Relaxed structures: F-43m ZnSe(110) on I-4 Hg2GeSe4(001)

3 cells of ZnSe(110) on 2 of Hg2GeSe4(001), with [001] along [010]; the film is strained by +1.5% and −4.3% in the plane and +0.5% along its normal. The learned potential PET-MAD placed the film on the substrate, for up to three pairs of terminations. DFT then relaxed up to 6 Å on each side of the interface, with the rest of the substrate held and the rest of the film rigid, and the same atoms of each slab alone.

The interface (8 Ge, 16 Hg, 62 Se and 30 Zn atoms), relaxed in r2SCAN+rVV10:
116
Lattice="0 5.7278 0 -11.4556 0 0 0 0 56" pbc="T T F"
Hg -2.869 0 7.324
Se -10.265 1.366 7.449
Se -6.923 4.375 7.445
Se -4.727 1.613 7.574
Se -1.006 4.122 7.577
Hg -8.589 2.868 8.807
Ge -11.277 0.021 9.013
Ge -5.908 5.713 9.011
Hg -2.868 2.866 9.315
Se -1.426 1.017 10.531
Se -7.272 1.161 10.534
Se -9.914 4.573 10.532
Se -4.305 4.714 10.529
Hg -5.728 2.864 11.865
Hg 0 2.864 11.865
Se -9.679 1.368 13.204
Se -3.952 1.368 13.204
Se -7.504 4.359 13.204
Se -1.776 4.359 13.204
Hg -5.728 0 14.698
Hg 0 0 14.698
Ge -8.592 2.864 14.698
Ge -2.864 2.864 14.698
Se -7.096 1.776 16.192
Se -1.368 1.776 16.192
Se -10.087 3.952 16.192
Se -4.359 3.952 16.192
Hg -8.592 0 17.531
Hg -2.864 0 17.531
Se -10.368 1.496 18.87
Se -4.64 1.496 18.87
Se -6.815 4.232 18.87
Se -1.088 4.232 18.87
Ge -5.728 0 20.364
Ge 0 0 20.364
Hg -8.592 2.864 20.364
Hg -2.864 2.864 20.364
Se -7.223 1.088 21.857
Se -1.496 1.088 21.857
Se -9.96 4.64 21.857
Se -4.232 4.64 21.857
Hg -5.727 2.861 23.191
Hg -0.002 2.871 23.193
Se -9.665 1.313 24.446
Se -1.85 4.308 24.455
Se -3.962 1.39 24.552
Se -7.394 4.421 24.597
Hg -0.241 0.147 25.869
Ge -8.584 2.856 25.889
Ge -2.813 2.835 26.096
Hg -5.432 5.685 26.202
Se -10.258 3.821 27.304
Se -7.095 1.849 27.517
Se -1.493 1.634 27.566
Se -4.274 3.845 27.655
Hg -8.75 0.019 27.852
Se -1.725 5.427 30.269
Se -5.677 5.548 30.274
Zn -3.729 4.165 30.366
Se -9.437 5.402 30.581
Zn -11.399 4.134 30.995
Zn -7.438 4.218 31.033
Zn -1.867 0.923 32.338
Se -3.68 2.551 32.289
Zn -5.51 0.976 32.387
Zn -9.404 1.047 32.561
Se -11.379 2.404 32.577
Se -7.455 2.447 32.574
Zn -3.681 3.807 34.41
Se -5.556 5.365 34.448
Se -1.817 5.367 34.446
Zn -11.37 3.888 34.516
Zn -7.468 3.9 34.53
Se -9.419 5.325 34.513
Zn -9.416 0.998 36.481
Zn -5.597 0.998 36.481
Zn -1.779 0.998 36.481
Se -11.325 2.478 36.481
Se -7.506 2.478 36.481
Se -3.688 2.478 36.481
Zn -11.325 3.862 38.487
Zn -7.507 3.862 38.487
Zn -3.688 3.862 38.487
Se -9.416 5.342 38.487
Se -5.597 5.342 38.487
Se -1.778 5.342 38.487
Zn -9.416 0.998 40.493
Zn -5.597 0.998 40.493
Zn -1.779 0.998 40.493
Se -11.325 2.478 40.493
Se -7.506 2.478 40.493
Se -3.688 2.478 40.493
Zn -11.325 3.862 42.499
Zn -7.507 3.862 42.499
Zn -3.688 3.862 42.499
Se -9.416 5.342 42.499
Se -5.597 5.342 42.499
Se -1.778 5.342 42.499
Zn -9.415 1.011 44.473
Zn -5.596 1.011 44.473
Zn -1.778 1.011 44.473
Se -11.325 2.5 44.525
Se -7.506 2.5 44.525
Se -3.688 2.5 44.525
Se -9.417 5.333 46.473
Se -5.599 5.333 46.473
Se -1.78 5.333 46.473
Zn -11.325 3.84 46.603
Zn -7.507 3.84 46.603
Zn -3.688 3.84 46.603
Zn -9.421 1.41 48.012
Zn -5.603 1.41 48.012
Zn -1.784 1.41 48.012
Se -11.33 2.6 48.684
Se -7.511 2.6 48.684
Se -3.693 2.6 48.684

The strained slab of F-43m ZnSe(110) alone (30 Se and 30 Zn atoms), relaxed in r2SCAN+rVV10:
60
Lattice="0 5.7278 0 -11.4556 0 0 0 0 32" pbc="T T F"
Se -9.417 5.466 6.806
Se -5.599 5.466 6.806
Se -1.78 5.465 6.806
Zn -11.327 4.276 7.477
Zn -7.509 4.277 7.478
Zn -3.691 4.277 7.477
Zn -9.413 0.978 8.887
Zn -5.595 0.978 8.887
Zn -1.776 0.978 8.888
Se -11.323 2.47 9.018
Se -7.505 2.471 9.018
Se -3.687 2.47 9.018
Zn -11.322 3.875 11.017
Zn -7.503 3.876 11.018
Zn -3.684 3.876 11.018
Se -9.414 5.364 10.964
Se -5.595 5.364 10.965
Se -1.776 5.363 10.964
Zn -9.413 0.995 12.991
Zn -5.594 0.995 12.991
Zn -1.776 0.995 12.991
Se -11.322 2.475 12.992
Se -7.503 2.475 12.992
Se -3.685 2.475 12.992
Zn -11.322 3.859 14.997
Zn -7.503 3.859 14.997
Zn -3.685 3.859 14.997
Se -9.412 5.339 14.998
Se -5.594 5.339 14.998
Se -1.775 5.339 14.998
Zn -9.413 0.995 17.003
Zn -5.594 0.995 17.003
Zn -1.776 0.995 17.003
Se -11.322 2.475 17.004
Se -7.503 2.475 17.004
Se -3.685 2.475 17.004
Zn -11.322 3.859 19.01
Zn -7.503 3.859 19.01
Zn -3.685 3.859 19.01
Se -9.412 5.339 19.01
Se -5.594 5.339 19.01
Se -1.775 5.339 19.01
Zn -9.412 1.008 20.983
Zn -5.593 1.008 20.983
Zn -1.775 1.008 20.983
Se -11.322 2.497 21.036
Se -7.503 2.497 21.036
Se -3.685 2.497 21.036
Se -9.414 5.33 22.983
Se -5.596 5.33 22.983
Se -1.777 5.33 22.983
Zn -11.322 3.837 23.113
Zn -7.504 3.837 23.113
Zn -3.685 3.837 23.113
Zn -9.418 1.407 24.523
Zn -5.6 1.407 24.523
Zn -1.781 1.407 24.523
Se -11.327 2.597 25.194
Se -7.508 2.597 25.194
Se -3.689 2.597 25.194
